Relaxed point defects in AlSi23NC23 (Pm)

Each is one defect in a periodic cell, named by the atoms that it adds and removes. Nearby atoms may have rearranged, and its site needn't be the most stable one. Unless it was free, the lattice is the bulk crystal's, which may come from another functional.

One N vacancy (Al2C46NSi46, charge -3), loosely relaxed in r2SCAN:
95
Lattice="10.6646 0 -0.0004 5.3323 -9.2385 -0.0002 -5.3319 0 -10.08" pbc="T T T"
Al 5.312 -0.009 -9.621
C 2.743 -7.674 -8.201
C 7.897 -7.676 -8.199
C 5.332 -6.178 -8.205
C 0.004 -6.09 -8.197
C 2.667 -4.621 -8.203
C 8.002 -4.62 -8.204
C 5.342 -3.153 -8.196
C 0.006 -3.06 -8.205
C -2.58 -1.572 -8.202
C 2.567 -1.556 -8.2
N 5.326 -9.238 -8.107
Si 9.774 -7.727 -7.706
Si 4.454 -1.508 -7.728
Si -3.575 -0.007 -7.684
Si 4.453 -7.69 -7.555
Si 1.781 -6.169 -7.588
Si 7.095 -6.145 -7.575
Si -0.887 -4.6 -7.578
Si 4.444 -4.642 -7.577
Si 1.765 -3.09 -7.574
Si 7.118 -3.074 -7.59
Si -0.871 -1.55 -7.553
Si 1.774 0 -7.564
C 7.1 -9.237 -5.679
C 4.457 -7.705 -5.67
C 9.776 -7.706 -5.722
C 1.781 -6.164 -5.686
C 7.109 -6.148 -5.674
C 4.443 -4.63 -5.677
C 9.776 -4.608 -5.678
C 1.779 -3.088 -5.674
C 7.117 -3.075 -5.687
C -0.873 -1.531 -5.669
C 4.449 -1.527 -5.734
C 7.11 -0.001 -5.709
Si 10.667 -9.237 -5.09
Si 2.665 -7.715 -5.062
Si 8.01 -7.693 -5.065
Si 10.657 -6.17 -5.084
Si 2.667 -4.628 -5.052
Si 8.001 -4.609 -5.051
Si 5.328 -3.066 -5.09
Si 2.68 -1.541 -5.072
Si 7.999 -1.524 -5.062
Si 5.34 -9.237 -5.009
Si 5.34 -6.16 -5.035
Si 0.008 -3.077 -5.035
C 7.993 -7.698 -3.171
C 13.338 -7.703 -3.171
C 5.334 -6.164 -3.152
C 10.662 -6.158 -3.189
C 2.667 -4.623 -3.165
C 7.999 -4.613 -3.164
C 5.329 -3.078 -3.193
C 10.668 -3.073 -3.154
C 2.664 -1.538 -3.177
C 8.006 -1.534 -3.17
C 5.331 0.001 -3.176
C 0.002 0.001 -3.13
Si 8.879 -9.238 -2.519
Si 14.224 -9.237 -2.463
Si 6.221 -7.706 -2.455
Si 11.557 -7.693 -2.528
Si 3.557 -6.166 -2.517
Si 8.89 -6.161 -2.533
Si 6.22 -4.614 -2.529
Si 11.552 -4.621 -2.527
Si 3.558 -3.075 -2.534
Si 8.891 -3.07 -2.518
Si 0.892 -1.532 -2.458
Si 6.225 -1.544 -2.528
C 11.574 -7.626 -0.664
C 6.243 -1.613 -0.666
C 3.474 -0.001 -0.652
C 14.159 -9.236 -0.606
C 6.235 -7.652 -0.593
C 3.567 -6.159 -0.625
C 8.9 -6.15 -0.643
C 6.227 -4.615 -0.639
C 11.558 -4.624 -0.64
C 3.571 -3.089 -0.643
C 8.902 -3.079 -0.625
C 0.908 -1.591 -0.601
Si 7.979 -7.698 -0.016
Si 13.314 -7.709 -0.016
Si 5.35 -6.163 -0.004
Si 10.673 -6.158 -0.026
Si 2.671 -4.623 -0.022
Si 8.004 -4.617 -0.02
Si 5.343 -3.083 -0.026
Si 10.684 -3.075 -0.006
Si 2.649 -1.544 -0.017
Si 7.984 -1.528 -0.017
Al 5.326 0 -0.04

One C vacancy (Al2C45N2Si46, charge -4), loosely relaxed in r2SCAN:
95
Lattice="10.6646 0 -0.0004 5.3323 -9.2385 -0.0002 -5.3319 0 -10.08" pbc="T T T"
Al 10.667 -9.21 -10.039
Si -0.019 -6.171 -9.883
C 2.669 -7.744 -8.208
C 7.956 -7.701 -8.208
C 5.316 -6.192 -8.202
C 2.673 -4.628 -8.198
C 7.967 -4.604 -8.211
C 0.008 -3.082 -8.201
C 5.324 -3.096 -8.196
C -2.642 -1.542 -8.2
C 2.671 -1.523 -8.2
N 5.426 -0.193 -8.137
N 0 -0.02 -8.102
Si 9.926 -7.189 -7.675
Si 7.14 -9.21 -7.561
Si 4.417 -7.707 -7.563
Si 1.574 -6.197 -7.617
Si 7.117 -6.164 -7.589
Si -0.836 -4.838 -7.633
Si 4.418 -4.641 -7.582
Si 1.778 -3.103 -7.584
Si 7.118 -3.091 -7.584
Si -0.88 -1.587 -7.563
Si 4.468 -1.543 -7.57
Si -3.578 -0.023 -7.574
C 7.107 -9.237 -5.676
C 12.438 -9.237 -5.683
C 4.448 -7.707 -5.679
C 9.773 -7.687 -5.676
C 7.112 -6.154 -5.684
C 4.447 -4.62 -5.681
C 9.772 -4.594 -5.658
C 1.779 -3.082 -5.68
C 7.11 -3.075 -5.679
C -0.884 -1.53 -5.676
C 4.444 -1.538 -5.68
C 1.8 -6.156 -5.649
Si 10.646 -9.205 -5.065
Si 2.661 -7.684 -5.052
Si 8.03 -7.691 -5.066
Si 5.34 -6.157 -5.054
Si 10.667 -6.151 -5.069
Si 2.668 -4.634 -5.054
Si 8.02 -4.614 -5.059
Si -0.007 -3.088 -5.054
Si 5.334 -3.08 -5.055
Si 2.668 -1.543 -5.055
Si 7.995 -1.535 -5.052
Si 5.338 -9.235 -5.03
C 7.994 -7.692 -3.174
C 13.336 -7.705 -3.17
C 5.327 -6.156 -3.176
C 10.666 -6.151 -3.162
C 2.666 -4.609 -3.162
C 7.994 -4.621 -3.165
C 5.329 -3.083 -3.174
C 10.667 -3.073 -3.165
C 2.668 -1.54 -3.173
C 8.002 -1.542 -3.17
C 5.337 -0.001 -3.157
C 5.333 -9.236 -3.146
Si 8.878 -9.23 -2.52
Si 14.213 -9.235 -2.5
Si 6.226 -7.676 -2.49
Si 11.558 -7.686 -2.514
Si 3.555 -6.158 -2.515
Si 8.889 -6.159 -2.527
Si 6.219 -4.626 -2.507
Si 11.553 -4.618 -2.523
Si 3.558 -3.079 -2.523
Si 8.889 -3.084 -2.525
Si 0.895 -1.545 -2.501
Si 6.224 -1.548 -2.512
C 11.573 -7.634 -0.652
C 3.545 -6.152 -0.653
C 3.476 -0.004 -0.655
C 14.145 -9.236 -0.638
C 6.247 -7.617 -0.644
C 8.893 -6.156 -0.632
C 6.223 -4.626 -0.647
C 11.549 -4.62 -0.633
C 3.571 -3.089 -0.632
C 8.898 -3.086 -0.631
C 0.915 -1.61 -0.646
C 6.248 -1.616 -0.648
Si 7.966 -7.701 -0.023
Si 13.322 -7.684 -0.009
Si 10.667 -6.162 -0.026
Si 2.671 -4.634 -0.009
Si 7.977 -4.626 -0.005
Si 5.355 -3.11 -0.013
Si 10.673 -3.086 -0.016
Si 2.657 -1.547 -0.031
Si 7.989 -1.539 -0.029
Al 5.327 -0.006 -0.02

One C vacancy (Al2C45N2Si46, charge +2), relaxed in r2SCAN:
95
Lattice="10.6646 0 -0.0004 5.3323 -9.2385 -0.0002 -5.3319 0 -10.08" pbc="T T T"
Si 5.284 -6.238 -10.065
Si -2.545 -4.622 -10.068
Si 5.281 -3.001 -10.062
C 2.664 -7.72 -8.201
C 7.997 -7.722 -8.201
C 0.002 -6.183 -8.201
C 5.34 -6.173 -8.198
C 2.668 -4.621 -8.201
C 7.984 -4.62 -8.208
C 0.002 -3.057 -8.201
C 5.338 -3.067 -8.197
C -2.667 -1.519 -8.2
C 2.665 -1.521 -8.201
N 5.334 -9.236 -8.11
N 5.333 -0.003 -8.108
Si 1.784 -6.162 -7.565
Si 7.12 -6.17 -7.559
Si -0.876 -4.62 -7.569
Si 4.433 -4.62 -7.556
Si 1.784 -3.08 -7.566
Si 7.119 -3.071 -7.558
Si 4.431 -7.712 -7.544
Si 9.77 -7.701 -7.546
Si -0.894 -1.54 -7.546
Si 4.431 -1.53 -7.543
Si -3.554 -0.002 -7.541
Si 1.779 -0.002 -7.542
C 4.448 -7.706 -5.673
C 9.778 -7.709 -5.67
C 1.78 -6.162 -5.674
C 7.112 -6.16 -5.678
C 4.447 -4.621 -5.672
C 9.772 -4.621 -5.682
C 1.78 -3.081 -5.675
C 7.111 -3.082 -5.677
C -0.887 -1.534 -5.67
C 4.448 -1.536 -5.674
C 1.77 -0.002 -5.671
C 7.103 -0.002 -5.672
Si 10.668 -6.158 -5.068
Si 2.667 -4.621 -5.063
Si 0.004 -3.082 -5.069
Si 2.667 -7.702 -5.045
Si 7.996 -7.698 -5.042
Si 5.338 -6.16 -5.046
Si 7.996 -4.621 -5.048
Si 5.338 -3.081 -5.045
Si 2.666 -1.541 -5.045
Si 7.996 -1.543 -5.043
Si 0.003 -0.001 -5.02
Si 5.336 -0.002 -5.021
C 8.001 -7.697 -3.168
C 13.336 -7.7 -3.171
C 5.332 -6.159 -3.168
C 10.66 -6.162 -3.158
C 7.995 -4.621 -3.164
C 5.332 -3.083 -3.167
C 10.661 -3.081 -3.158
C 2.67 -1.541 -3.169
C 8.001 -1.545 -3.169
C 2.673 -4.621 -3.145
C 0.002 -0.004 -3.138
C 5.335 0 -3.14
Si 11.554 -4.621 -2.671
Si 8.878 -9.236 -2.518
Si 6.228 -7.689 -2.518
Si 11.569 -7.696 -2.528
Si 3.567 -6.174 -2.538
Si 8.876 -6.158 -2.539
Si 6.218 -4.62 -2.529
Si 3.566 -3.067 -2.538
Si 8.876 -3.083 -2.539
Si 6.229 -1.552 -2.519
Si 0.903 -1.545 -2.526
Si 8.878 -0.005 -2.518
C 11.599 -7.594 -0.659
C 0.931 -1.647 -0.654
C 6.25 -7.628 -0.649
C 3.559 -6.162 -0.642
C 8.896 -6.139 -0.642
C 6.223 -4.62 -0.63
C 3.56 -3.08 -0.641
C 8.896 -3.102 -0.642
C 6.253 -1.614 -0.65
C 3.477 -0.001 -0.65
C 8.808 -0.003 -0.65
Al 10.66 -9.236 -0.036
Si 7.987 -7.71 -0.029
Si 13.333 -7.706 -0.026
Si 5.358 -6.156 -0.02
Si 7.989 -4.621 -0.012
Si 5.358 -3.086 -0.021
Si 2.667 -1.536 -0.023
Si 7.986 -1.531 -0.029
Al -0.006 -0.002 -0.035

One C vacancy (Al2C45N2Si46, charge -2), loosely relaxed in r2SCAN:
95
Lattice="10.6646 0 -0.0004 5.3323 -9.2385 -0.0002 -5.3319 0 -10.08" pbc="T T T"
Si 0.182 -6.153 -10.057
C 2.59 -7.72 -8.23
C 8.059 -7.699 -8.187
C 5.333 -6.185 -8.2
C 2.595 -4.628 -8.223
C 8.064 -4.64 -8.187
C 5.329 -3.108 -8.198
C 0.011 -2.984 -8.209
C -2.667 -1.534 -8.2
C 2.674 -1.51 -8.204
N 5.328 -9.196 -8.106
N 5.343 -0.105 -8.103
Si 1.22 -6.146 -7.806
Si 4.367 -7.671 -7.57
Si 7.144 -6.163 -7.564
Si 4.374 -4.653 -7.588
Si 1.778 -3.078 -7.586
Si 7.139 -3.107 -7.565
Si 4.444 -1.574 -7.552
Si -0.894 -1.519 -7.557
Si -3.565 -0.006 -7.565
Si 7.139 -9.214 -7.547
Si 9.917 -7.702 -7.494
Si -0.751 -4.603 -7.497
C 4.416 -7.697 -5.688
C 1.693 -6.161 -5.733
C 7.107 -6.16 -5.671
C 4.415 -4.63 -5.691
C 1.764 -3.077 -5.683
C 7.095 -3.084 -5.675
C -0.899 -1.529 -5.677
C 4.432 -1.544 -5.673
C 1.755 0 -5.672
C 7.088 -0.007 -5.679
C 9.75 -7.737 -5.608
C 9.75 -4.584 -5.605
Si 2.616 -7.665 -5.084
Si 5.319 -6.157 -5.064
Si 2.62 -4.653 -5.088
Si 5.313 -3.093 -5.061
Si 5.309 -9.231 -5.04
Si 7.99 -7.705 -5.032
Si 10.642 -6.156 -5.029
Si 7.993 -4.611 -5.033
Si -0.007 -3.072 -5.03
Si 2.652 -1.548 -5.047
Si 7.986 -1.542 -5.049
Si 5.322 -0.009 -5.009
C 8.002 -7.7 -3.166
C 13.334 -7.688 -3.179
C 5.34 -6.156 -3.186
C 2.667 -4.63 -3.169
C 7.999 -4.619 -3.157
C 5.326 -3.08 -3.185
C 10.676 -3.075 -3.152
C 2.668 -1.541 -3.17
C 8.003 -1.544 -3.172
C -0.004 -0.003 -3.163
C 10.659 -6.157 -3.14
C 5.344 -0.005 -3.131
Si 14.21 -9.232 -2.523
Si 6.23 -7.696 -2.534
Si 11.571 -7.684 -2.502
Si 3.584 -6.16 -2.514
Si 8.887 -6.16 -2.515
Si 6.225 -4.61 -2.542
Si 11.564 -4.623 -2.515
Si 3.557 -3.086 -2.536
Si 8.899 -3.08 -2.525
Si 6.232 -1.554 -2.511
Si 0.897 -1.544 -2.506
Si 3.552 -0.001 -2.51
C 14.158 -9.235 -0.654
C 6.281 -7.663 -0.704
C 6.259 -4.578 -0.688
C 3.503 -0.009 -0.651
C 11.618 -7.617 -0.633
C 3.649 -6.155 -0.589
C 8.907 -6.155 -0.625
C 11.592 -4.625 -0.617
C 3.585 -3.086 -0.637
C 8.925 -3.079 -0.636
C 0.933 -1.613 -0.641
C 6.268 -1.605 -0.65
Al 5.346 -9.235 -0.024
Al 10.685 -9.229 -0.03
Si 7.989 -7.713 -0.034
Si 13.371 -7.684 -0.016
Si 10.687 -6.156 -0.021
Si 2.721 -4.633 0
Si 8.004 -4.608 -0.018
Si 5.362 -3.079 -0.029
Si 10.694 -3.092 -0.022
Si 2.672 -1.544 -0.035
Si 8.006 -1.538 -0.039

One C vacancy (Al2C45N2Si46, charge -3, atomic moments summing to 0.4 μB), loosely relaxed in r2SCAN:
95
Lattice="10.6646 0 -0.0004 5.3323 -9.2385 -0.0002 -5.3319 0 -10.08" pbc="T T T"
Si 2.635 -4.647 -10.078
Al 5.334 0.001 -10.051
Si -0.054 -6.245 -10
C 2.689 -7.763 -8.207
C 7.988 -7.666 -8.222
C 5.312 -6.193 -8.2
C 2.641 -4.652 -8.185
C 7.943 -4.591 -8.209
C -0.001 -3.103 -8.19
C 5.307 -3.096 -8.197
C -2.638 -1.547 -8.201
C 2.668 -1.524 -8.202
N 5.443 -0.189 -8.155
N 0.016 -0.023 -8.104
Si 10.031 -7.036 -7.754
Si 7.167 -9.195 -7.566
Si 4.435 -7.72 -7.562
Si 7.107 -6.161 -7.59
Si 4.413 -4.645 -7.574
Si 1.775 -3.102 -7.57
Si 7.097 -3.079 -7.579
Si -0.879 -1.578 -7.554
Si 4.47 -1.53 -7.575
Si -3.571 -0.036 -7.576
Si 1.674 -6.252 -7.542
Si -0.934 -4.719 -7.544
C 7.119 -9.225 -5.682
C 12.445 -9.235 -5.686
C 4.452 -7.705 -5.679
C 9.803 -7.64 -5.71
C 7.111 -6.145 -5.686
C 4.448 -4.614 -5.677
C 1.778 -3.077 -5.671
C 7.107 -3.07 -5.676
C -0.881 -1.525 -5.672
C 4.447 -1.524 -5.685
C 1.813 -6.152 -5.623
C 9.764 -4.577 -5.624
Si 10.654 -9.187 -5.084
Si 8.047 -7.674 -5.087
Si 5.341 -6.154 -5.055
Si 5.332 -3.07 -5.054
Si 2.673 -1.533 -5.057
Si 5.347 -9.231 -5.034
Si 2.67 -7.694 -5.041
Si 10.674 -6.138 -5.042
Si 2.676 -4.62 -5.042
Si 8 -4.609 -5.039
Si -0.003 -3.071 -5.035
Si 7.995 -1.532 -5.048
C 10.666 -9.236 -3.168
C 8.004 -7.693 -3.191
C 13.334 -7.71 -3.168
C 5.324 -6.163 -3.177
C 10.667 -6.147 -3.151
C 2.664 -4.607 -3.16
C 5.327 -3.086 -3.169
C 10.663 -3.075 -3.155
C 2.667 -1.54 -3.175
C 8 -1.546 -3.166
C 0.002 -0.004 -3.153
C 7.985 -4.624 -3.149
Si 8.879 -9.232 -2.527
Si 6.233 -7.692 -2.518
Si 11.554 -7.691 -2.515
Si 3.547 -6.161 -2.531
Si 8.888 -6.164 -2.524
Si 6.207 -4.636 -2.504
Si 11.553 -4.616 -2.515
Si 3.556 -3.077 -2.524
Si 8.882 -3.087 -2.516
Si 0.895 -1.549 -2.502
Si 6.22 -1.55 -2.515
Si 8.881 -0.001 -2.502
C 6.253 -7.652 -0.674
C 11.565 -7.644 -0.653
C 3.527 -6.159 -0.672
C 0.913 -1.627 -0.65
C 3.474 -0.013 -0.659
C 8.888 -6.165 -0.629
C 6.197 -4.661 -0.616
C 11.545 -4.628 -0.626
C 3.566 -3.094 -0.633
C 8.883 -3.102 -0.622
C 6.243 -1.634 -0.646
C 8.808 -0.005 -0.64
Si 7.972 -7.713 -0.03
Si 13.311 -7.692 -0.019
Si 10.663 -6.171 -0.025
Si 13.326 -4.632 -0.015
Si 5.34 -3.122 -0.011
Si 10.664 -3.096 -0.016
Si 2.653 -1.554 -0.033
Si 7.985 -1.547 -0.029
Al 5.326 -0.018 -0.025

One C vacancy (Al2C45N2Si46, charge -1, atomic moments summing to 0.4 μB), loosely relaxed in r2SCAN:
95
Lattice="10.6646 0 -0.0004 5.3323 -9.2385 -0.0002 -5.3319 0 -10.08" pbc="T T T"
C 2.592 -7.706 -8.217
C 8.072 -7.701 -8.194
C 5.344 -6.187 -8.201
C 2.599 -4.646 -8.214
C 8.067 -4.636 -8.199
C 5.328 -3.116 -8.199
C 0.018 -2.969 -8.214
C -2.662 -1.53 -8.202
C 2.677 -1.516 -8.205
N 5.33 -9.19 -8.106
N 5.349 -0.126 -8.105
Si 1.388 -6.174 -7.653
Si 4.392 -7.671 -7.562
Si 7.155 -6.166 -7.567
Si 4.394 -4.658 -7.582
Si -0.753 -4.568 -7.55
Si 1.782 -3.074 -7.583
Si 7.14 -3.104 -7.566
Si -0.891 -1.509 -7.554
Si -3.564 -0.016 -7.559
Si 7.145 -9.216 -7.547
Si 9.939 -7.749 -7.514
Si 4.444 -1.588 -7.549
C 7.094 -9.237 -5.673
C 4.422 -7.699 -5.683
C 1.71 -6.163 -5.704
C 7.111 -6.161 -5.675
C 4.421 -4.632 -5.688
C 1.769 -3.075 -5.684
C 7.104 -3.086 -5.678
C -0.894 -1.528 -5.676
C 4.437 -1.548 -5.672
C 7.091 -0.01 -5.678
C 9.759 -7.733 -5.624
C 9.766 -4.599 -5.645
Si 2.63 -7.685 -5.071
Si 5.326 -6.158 -5.061
Si 2.634 -4.636 -5.076
Si 5.322 -3.095 -5.058
Si 5.319 -9.231 -5.033
Si 7.992 -7.703 -5.033
Si 10.638 -6.16 -5.026
Si 7.999 -4.616 -5.044
Si -0.002 -3.074 -5.039
Si 2.657 -1.545 -5.045
Si 7.991 -1.546 -5.047
Si 5.324 -0.012 -5.009
C 7.996 -7.698 -3.159
C 13.329 -7.69 -3.179
C 5.335 -6.155 -3.179
C 2.661 -4.624 -3.171
C 8 -4.619 -3.16
C 5.328 -3.08 -3.18
C 10.669 -3.077 -3.161
C 2.666 -1.542 -3.17
C 8.001 -1.542 -3.172
C -0.003 0.001 -3.152
C 10.656 -6.157 -3.146
C 5.337 -0.004 -3.132
Si 14.208 -9.234 -2.52
Si 6.224 -7.69 -2.523
Si 11.563 -7.685 -2.504
Si 3.568 -6.158 -2.535
Si 8.886 -6.159 -2.517
Si 6.224 -4.61 -2.544
Si 11.555 -4.62 -2.52
Si 3.557 -3.081 -2.535
Si 8.893 -3.078 -2.527
Si 6.23 -1.55 -2.513
Si 0.895 -1.546 -2.507
Si 3.546 0 -2.509
C 14.151 -9.236 -0.654
C 6.258 -7.638 -0.662
C 6.244 -4.583 -0.666
C 6.262 -1.599 -0.652
C 11.607 -7.618 -0.637
C 8.902 -6.153 -0.626
C 3.601 -6.149 -0.616
C 11.577 -4.622 -0.624
C 3.579 -3.083 -0.638
C 8.912 -3.082 -0.634
C 0.925 -1.616 -0.643
C 3.486 0 -0.646
Si 5.41 -6.129 -0.056
Al 10.674 -9.226 -0.033
Si 7.986 -7.701 -0.031
Si 13.353 -7.692 -0.023
Si 10.683 -6.156 -0.024
Si 2.697 -4.621 -0.011
Si 8.003 -4.613 -0.016
Si 5.354 -3.063 -0.032
Si 10.684 -3.093 -0.024
Si 2.664 -1.542 -0.037
Si 8 -1.538 -0.04
Al 0.003 -0.007 -0.024

One Al vacancy (AlC46N2Si46, charge -3), relaxed in r2SCAN:
95
Lattice="10.6646 0 -0.0004 5.3323 -9.2385 -0.0002 -5.3319 0 -10.08" pbc="T T T"
C 2.667 -7.72 -8.203
C 7.988 -7.724 -8.204
C 0.001 -6.181 -8.196
C 5.332 -6.187 -8.202
C 2.667 -4.62 -8.203
C 7.999 -4.619 -8.204
C 0 -3.052 -8.202
C 5.333 -3.058 -8.196
C -2.666 -1.518 -8.203
C 2.656 -1.515 -8.204
N 5.329 0.001 -8.107
N -0.003 0 -7.937
Si 4.461 -7.74 -7.572
Si 9.756 -7.699 -7.558
Si 1.788 -6.168 -7.574
Si 7.109 -6.166 -7.578
Si -0.887 -4.609 -7.575
Si 4.446 -4.63 -7.575
Si 1.778 -3.074 -7.577
Si 7.12 -3.071 -7.574
Si -0.872 -1.5 -7.571
Si 4.423 -1.54 -7.557
Si -3.546 0 -7.556
Si 1.728 -0.001 -7.569
C 4.438 -7.694 -5.667
C 9.777 -7.706 -5.682
C 1.777 -6.16 -5.677
C 7.109 -6.158 -5.678
C 4.441 -4.62 -5.679
C 9.773 -4.62 -5.679
C 1.777 -3.082 -5.678
C 7.109 -3.081 -5.677
C -0.894 -1.547 -5.666
C 4.444 -1.534 -5.682
C 1.783 0 -5.664
C 7.101 -0.001 -5.68
Si 2.668 -7.699 -5.034
Si 7.997 -7.7 -5.035
Si 5.329 -6.16 -5.039
Si 10.664 -6.159 -5.043
Si 2.664 -4.62 -5.04
Si 7.997 -4.619 -5.041
Si -0.002 -3.079 -5.038
Si 5.33 -3.079 -5.043
Si 2.664 -1.539 -5.034
Si 8 -1.542 -5.035
Si 0.001 -0.001 -5.027
Si 5.331 0 -5.011
C 8.004 -7.689 -3.173
C 13.329 -7.704 -3.173
C 5.331 -6.153 -3.161
C 10.656 -6.16 -3.177
C 2.662 -4.626 -3.156
C 7.993 -4.613 -3.157
C 5.322 -3.079 -3.178
C 10.663 -3.085 -3.161
C 2.672 -1.548 -3.173
C 7.996 -1.535 -3.174
C 5.329 0 -3.162
C 0.006 0 -3.139
Si 8.891 -9.237 -2.465
Si 6.237 -7.688 -2.499
Si 11.548 -7.704 -2.464
Si 3.55 -6.171 -2.512
Si 8.891 -6.162 -2.522
Si 6.213 -4.604 -2.509
Si 11.546 -4.632 -2.51
Si 3.558 -3.075 -2.522
Si 8.882 -3.067 -2.512
Si 0.905 -1.55 -2.497
Si 6.216 -1.534 -2.463
Si 8.872 0 -2.509
C 8.723 -9.238 -0.692
C 11.619 -7.559 -0.69
C 6.29 -1.683 -0.692
C 6.245 -7.614 -0.635
C 3.577 -6.156 -0.621
C 8.895 -6.149 -0.633
C 6.216 -4.625 -0.616
C 11.549 -4.612 -0.618
C 3.564 -3.088 -0.632
C 8.911 -3.084 -0.621
C 0.914 -1.624 -0.635
C 8.817 -0.001 -0.648
Si 8.019 -7.734 -0.06
Si 13.267 -7.713 -0.06
Si 2.688 -1.504 -0.06
Si 7.936 -1.528 -0.061
Al 0.005 0 -0.056
Si 5.341 -6.153 -0.03
Si 10.688 -6.204 -0.049
Si 2.667 -4.624 -0.034
Si 7.999 -4.617 -0.034
Si 10.674 -3.087 -0.031
Si 5.355 -3.036 -0.049

One Al vacancy (AlC46N2Si46, charge -2, atomic moments summing to 0.5 μB), loosely relaxed in r2SCAN:
95
Lattice="10.6646 0 -0.0004 5.3323 -9.2385 -0.0002 -5.3319 0 -10.08" pbc="T T T"
C 2.676 -7.721 -8.2
C 7.986 -7.723 -8.202
C 0.005 -6.185 -8.197
C 5.334 -6.184 -8.199
C 2.668 -4.617 -8.203
C 8.001 -4.621 -8.203
C 0 -3.055 -8.2
C 5.335 -3.054 -8.198
C -2.659 -1.519 -8.2
C 2.652 -1.511 -8.203
N 10.663 -9.237 -8.108
N 5.327 -9.237 -7.942
Si 7.059 -9.237 -7.562
Si 4.468 -7.736 -7.56
Si 9.754 -7.7 -7.558
Si 1.79 -6.164 -7.57
Si 7.11 -6.166 -7.573
Si -0.886 -4.613 -7.572
Si 4.447 -4.628 -7.574
Si 1.778 -3.074 -7.575
Si 7.121 -3.075 -7.571
Si -0.866 -1.501 -7.561
Si 4.423 -1.538 -7.557
Si -3.547 -0.001 -7.556
C 4.439 -7.694 -5.662
C 9.777 -7.705 -5.683
C 1.777 -6.16 -5.677
C 7.109 -6.159 -5.674
C 4.44 -4.62 -5.68
C 9.773 -4.621 -5.679
C 1.776 -3.082 -5.677
C 7.109 -3.081 -5.678
C -0.894 -1.546 -5.663
C 4.444 -1.533 -5.682
C 1.78 -0.001 -5.662
C 7.104 0 -5.681
Si 10.666 -9.236 -5.025
Si 2.668 -7.696 -5.034
Si 7.997 -7.7 -5.04
Si 5.33 -6.158 -5.039
Si 10.664 -6.159 -5.045
Si 2.665 -4.622 -5.041
Si 7.997 -4.619 -5.041
Si -0.003 -3.081 -5.04
Si 5.33 -3.082 -5.048
Si 2.664 -1.54 -5.041
Si 7.999 -1.543 -5.038
Si -0.001 0 -5.025
C 10.671 -9.237 -3.164
C 8.004 -7.692 -3.171
C 13.328 -7.703 -3.172
C 5.331 -6.153 -3.16
C 10.655 -6.158 -3.178
C 2.66 -4.627 -3.156
C 7.993 -4.613 -3.156
C 5.322 -3.081 -3.179
C 10.66 -3.084 -3.161
C 2.669 -1.551 -3.172
C 7.991 -1.536 -3.173
C 0.001 0 -3.137
Si 14.2 -9.237 -2.509
Si 6.234 -7.688 -2.509
Si 11.55 -7.693 -2.467
Si 3.55 -6.172 -2.514
Si 8.894 -6.156 -2.525
Si 6.214 -4.608 -2.513
Si 11.545 -4.629 -2.512
Si 3.558 -3.084 -2.526
Si 8.88 -3.065 -2.517
Si 0.898 -1.55 -2.508
Si 6.209 -1.539 -2.486
Si 3.569 -0.004 -2.521
C 11.602 -7.565 -0.685
C 6.257 -1.675 -0.69
C 3.389 -0.01 -0.704
C 14.142 -9.237 -0.646
C 6.27 -7.632 -0.643
C 3.578 -6.169 -0.623
C 8.904 -6.137 -0.633
C 6.219 -4.628 -0.619
C 11.548 -4.606 -0.619
C 3.567 -3.103 -0.633
C 8.9 -3.065 -0.624
C 0.928 -1.609 -0.642
Si 13.259 -7.713 -0.054
Si 8.03 -7.692 -0.035
Si 5.349 -6.163 -0.027
Si 10.692 -6.192 -0.041
Si 2.666 -4.635 -0.029
Si 8 -4.608 -0.029
Si 5.344 -3.057 -0.035
Si 10.679 -3.076 -0.029
Si 2.686 -1.551 -0.037
Si 7.934 -1.514 -0.047
Al -0.003 0.001 -0.049
